Relaxed surfaces of ClCN (Pmmn)

Miller indices refer to the conventional cell with roughly a = 5.5 Å, b = 3.8 Å, c = 5.7 Å. A slab's termination, or an adsorbate's site, needn't be the most stable one. Unless it was free, the lattice is the bulk crystal's, which may come from another functional.

A (010) slab (8 C, 8 Cl and 8 N atoms), relaxed in r2SCAN+D3(BJ):
24
Lattice="5.6644 0 0 0 5.4126 0 0 0 26.9512" pbc="T T F"
Cl 0.827 2.706 6.721
C 2.441 2.706 6.746
N 3.599 2.706 6.761
N 2.027 0 8.69
C 3.186 0 8.693
Cl 4.796 0 8.697
Cl 0.834 2.706 10.608
C 2.445 2.706 10.61
N 3.604 2.706 10.611
N 2.034 0 12.519
C 3.193 0 12.52
Cl 4.804 0 12.521
Cl 0.861 2.706 14.43
C 2.472 2.706 14.431
N 3.63 2.706 14.432
N 2.061 0 16.34
C 3.219 0 16.341
Cl 4.83 0 16.343
Cl 0.868 2.706 18.254
C 2.479 2.706 18.259
N 3.637 2.706 18.262
N 2.066 0 20.19
C 3.223 0 20.205
Cl 4.838 0 20.23

A (010) slab (16 C, 16 Cl and 16 N atoms), relaxed in r2SCAN+D3(BJ):
48
Lattice="5.6644 0 0 0 10.8253 0 0 0 28.8671" pbc="T T F"
Cl 0.851 2.706 6.697
C 2.465 2.706 6.717
N 3.623 2.706 6.731
N 2.022 5.424 8.646
C 3.18 5.434 8.644
Cl 4.792 5.45 8.637
N 2.022 10.814 8.646
C 3.18 10.804 8.644
Cl 4.792 10.788 8.637
Cl 0.847 2.706 10.572
C 2.458 2.706 10.576
N 3.617 2.706 10.578
Cl 0.843 8.119 10.606
C 2.453 8.119 10.604
N 3.612 8.119 10.604
N 2.057 0.008 12.52
C 3.215 0.009 12.518
Cl 4.826 0.01 12.512
N 2.057 5.404 12.52
C 3.215 5.404 12.518
Cl 4.826 5.403 12.512
Cl 0.873 2.706 14.434
C 2.484 2.706 14.435
N 3.642 2.706 14.436
Cl 0.873 8.119 14.433
C 2.484 8.119 14.432
N 3.642 8.119 14.431
N 2.057 5.421 16.347
C 3.215 5.422 16.349
N 2.057 10.817 16.347
C 3.215 10.816 16.349
Cl 4.826 5.422 16.355
Cl 4.826 10.816 16.355
Cl 0.843 2.706 18.261
C 2.453 2.706 18.263
N 3.612 2.706 18.263
Cl 0.847 8.119 18.295
C 2.458 8.119 18.291
N 3.617 8.119 18.289
N 2.022 0.012 20.221
C 3.18 0.021 20.224
Cl 4.792 0.037 20.23
N 2.022 5.401 20.221
C 3.18 5.391 20.224
Cl 4.792 5.376 20.23
C 2.465 8.119 22.15
N 3.623 8.119 22.136
Cl 0.851 8.119 22.17

A (110) slab (10 C, 10 Cl and 10 N atoms), relaxed in r2SCAN+D3(BJ):
30
Lattice="5.6644 0 0 0 6.6317 0 0 0 26.0496" pbc="T T F"
Cl 0.855 3.299 6.732
C 2.468 3.297 6.746
C 3.197 6.613 6.746
Cl 4.809 6.615 6.732
N 3.626 3.297 6.755
N 2.039 6.613 6.755
N 2.042 2.207 9.891
C 3.201 2.206 9.892
Cl 4.812 2.204 9.891
Cl 0.852 5.52 9.891
C 2.464 5.522 9.892
N 3.622 5.523 9.891
Cl 0.854 1.112 13.025
C 2.465 1.112 13.025
N 3.623 1.112 13.025
N 2.041 4.428 13.025
C 3.2 4.428 13.025
Cl 4.811 4.428 13.025
N 2.042 0.017 16.159
C 3.201 0.018 16.158
Cl 4.812 0.02 16.158
Cl 0.852 3.336 16.158
C 2.464 3.334 16.158
N 3.622 3.333 16.159
N 2.039 2.243 19.294
C 3.197 2.243 19.303
Cl 4.809 2.241 19.318
Cl 0.855 5.557 19.318
C 2.468 5.559 19.303
N 3.626 5.559 19.294

A (130) slab (18 C, 18 Cl and 18 N atoms), relaxed in r2SCAN+D3(BJ):
54
Lattice="5.6644 0 0 0 16.6839 0 0 0 23.4849" pbc="T T F"
Cl 0.852 8.297 6.708
C 2.466 8.307 6.73
N 3.624 8.313 6.745
C 3.198 16.649 6.73
Cl 4.812 16.639 6.708
N 2.04 16.655 6.745
Cl 0.857 3.085 7.959
C 2.469 3.073 7.972
N 3.627 3.066 7.978
N 2.037 11.408 7.978
C 3.195 11.415 7.972
Cl 4.808 11.427 7.959
N 2.041 6.14 9.247
N 3.624 14.482 9.247
C 3.199 6.14 9.251
Cl 4.81 6.14 9.255
Cl 0.855 14.482 9.255
C 2.465 14.482 9.251
N 2.04 0.884 10.494
C 3.199 0.883 10.491
Cl 4.81 0.881 10.489
Cl 0.854 9.223 10.489
C 2.466 9.224 10.491
N 3.624 9.226 10.494
Cl 0.857 3.954 11.742
C 2.468 3.954 11.742
N 3.627 3.954 11.742
N 2.038 12.296 11.742
C 3.196 12.296 11.742
Cl 4.807 12.296 11.742
N 2.04 7.024 12.991
C 3.199 7.026 12.994
Cl 4.81 7.027 12.996
Cl 0.854 15.369 12.996
C 2.466 15.367 12.994
N 3.624 15.366 12.991
N 2.041 1.768 14.238
C 3.199 1.768 14.234
Cl 4.81 1.768 14.23
Cl 0.855 10.11 14.23
C 2.465 10.11 14.234
N 3.624 10.11 14.238
Cl 0.857 4.823 15.526
C 2.469 4.835 15.513
N 3.627 4.842 15.507
N 2.037 13.184 15.507
C 3.195 13.177 15.513
Cl 4.808 13.165 15.526
N 2.04 7.937 16.74
N 3.624 16.279 16.74
C 3.198 7.943 16.755
Cl 4.812 7.953 16.777
Cl 0.852 16.294 16.777
C 2.466 16.285 16.755

A (210) slab (24 C, 24 Cl and 24 N atoms), relaxed in r2SCAN+D3(BJ):
72
Lattice="5.6644 0 0 0 18.7645 0 0 0 26.8033" pbc="T T F"
Cl 0.872 0.029 6.715
C 2.486 0.015 6.738
N 3.644 0.007 6.753
Cl 4.795 6.279 7.828
C 3.218 15.646 7.842
Cl 4.83 15.641 7.828
N 2.06 15.651 7.849
N 2.024 6.258 7.867
C 3.181 6.266 7.852
Cl 0.853 12.492 8.938
Cl 0.832 3.134 8.954
C 2.445 3.14 8.965
N 3.603 3.145 8.97
C 2.465 12.495 8.953
N 3.623 12.497 8.961
N 2.044 0.003 10.076
C 3.203 0.001 10.078
N 2.046 9.383 10.081
C 3.204 9.382 10.075
Cl 4.817 9.378 10.063
Cl 4.814 18.762 10.081
Cl 0.843 6.247 11.19
C 2.454 6.25 11.185
N 3.612 6.252 11.181
Cl 0.866 15.638 11.186
C 2.477 15.638 11.188
N 3.636 15.638 11.189
N 2.022 3.13 12.277
C 3.181 3.13 12.28
Cl 4.792 3.13 12.282
N 2.037 12.513 12.292
C 3.196 12.513 12.293
Cl 4.807 12.512 12.294
Cl 0.856 0.001 13.404
C 2.467 0 13.407
N 3.625 -0.001 13.409
Cl 0.856 9.388 13.399
C 2.467 9.389 13.397
N 3.625 9.39 13.394
N 2.022 6.259 14.526
C 3.181 6.259 14.524
Cl 4.792 6.259 14.521
N 2.037 15.641 14.512
C 3.196 15.641 14.511
Cl 4.807 15.642 14.509
Cl 0.843 3.142 15.614
C 2.454 3.14 15.618
N 3.612 3.138 15.623
Cl 0.866 12.516 15.617
C 2.477 12.516 15.616
N 3.636 12.516 15.615
N 2.046 0.006 16.722
C 3.204 0.008 16.728
Cl 4.817 0.011 16.741
N 2.044 9.386 16.728
C 3.203 9.389 16.725
Cl 4.814 9.391 16.723
C 2.445 6.249 17.838
N 3.603 6.244 17.833
Cl 0.832 6.255 17.85
N 3.623 15.657 17.842
Cl 0.853 15.662 17.866
C 2.465 15.659 17.85
N 2.024 3.131 18.936
C 3.181 3.124 18.951
Cl 4.795 3.11 18.975
N 2.06 12.503 18.954
C 3.218 12.508 18.961
Cl 4.83 12.513 18.976
Cl 0.872 9.36 20.088
C 2.486 9.375 20.065
N 3.644 9.383 20.051

A (100) slab (6 C, 6 Cl and 6 N atoms), relaxed in r2SCAN+D3(BJ):
18
Lattice="3.8318 0 0 0 5.6644 0 0 0 27.0716" pbc="T T F"
N 1.916 2.008 6.748
C 1.916 3.166 6.732
Cl 1.916 4.781 6.704
Cl 0 0.836 9.466
C 0 2.448 9.461
N 0 3.606 9.457
N 1.916 2.036 12.179
C 1.916 3.194 12.179
Cl 1.916 4.805 12.179
Cl 0 0.859 14.893
C 0 2.47 14.892
N 0 3.629 14.892
N 1.916 2.058 17.614
C 1.916 3.217 17.61
Cl 1.916 4.828 17.606
C 0 2.498 20.34
N 0 3.656 20.323
Cl 0 0.884 20.368

A (310) slab (16 C, 16 Cl and 16 N atoms), relaxed in r2SCAN+D3(BJ):
48
Lattice="5.6644 0 0 0 12.7058 0 0 0 26.5985" pbc="T T F"
Cl 0.835 12.14 6.729
C 2.449 12.13 6.754
N 3.607 12.124 6.768
Cl 0.875 2.914 8.348
C 2.49 2.905 8.375
N 3.647 2.901 8.389
N 2.021 9.228 8.387
C 3.18 9.222 8.379
Cl 4.792 9.215 8.366
N 2.026 0.014 10.032
C 3.185 0.01 10.033
Cl 4.796 0.005 10.037
Cl 0.868 6.335 10.015
C 2.48 6.339 10.027
N 3.639 6.343 10.033
N 2.045 3.453 11.662
C 3.203 3.454 11.665
Cl 4.814 3.454 11.669
Cl 0.847 9.822 11.66
C 2.458 9.823 11.659
N 3.617 9.824 11.659
Cl 0.849 0.574 13.307
C 2.461 0.575 13.309
N 3.619 0.575 13.311
N 2.045 6.939 13.288
C 3.204 6.939 13.289
Cl 4.815 6.939 13.292
Cl 0.85 4.06 14.929
C 2.461 4.06 14.934
N 3.62 4.061 14.937
N 2.048 10.395 14.94
C 3.206 10.396 14.939
Cl 4.817 10.397 14.939
N 2.026 1.171 16.565
C 3.184 1.175 16.572
Cl 4.797 1.179 16.584
Cl 0.868 7.509 16.562
C 2.48 7.504 16.565
N 3.638 7.5 16.567
N 2.017 4.613 18.21
C 3.175 4.609 18.223
Cl 0.873 11.005 18.232
C 2.485 10.998 18.219
N 3.643 10.992 18.212
Cl 4.79 4.6 18.25
N 2.057 8.096 19.83
C 3.215 8.089 19.844
Cl 4.829 8.08 19.869

A (111) slab (10 C, 10 Cl and 10 N atoms), relaxed in r2SCAN+D3(BJ):
30
Lattice="6.8387 0 0 -2.147 6.2745 0 0 0 26.4046" pbc="T T F"
Cl 3.932 0.145 6.734
N 3.843 3.614 7.315
C 5.271 0.594 7.505
C 4.799 3.939 7.884
N 6.236 0.919 8.057
Cl -0.705 4.396 8.67
Cl 1.788 1.785 9.491
N 1.69 5.261 10.078
C 3.117 2.238 10.279
C 2.651 5.584 10.639
N 4.074 2.563 10.846
Cl 3.988 6.036 11.417
Cl -0.366 3.381 12.247
N 1.689 0.578 12.82
C 0.969 3.837 13.025
C 2.649 0.906 13.379
N 1.929 4.164 13.585
Cl 3.984 1.361 14.157
Cl 4.322 4.982 14.987
N -0.455 2.18 15.559
C -1.18 5.433 15.765
C 0.501 2.504 16.125
N -0.219 5.756 16.326
Cl 1.831 2.958 16.914
Cl 4.323 0.347 17.734
N 4.221 3.824 18.348
C 5.658 0.804 18.521
C 5.186 4.148 18.899
N -0.224 1.129 19.09
Cl -0.314 4.597 19.67
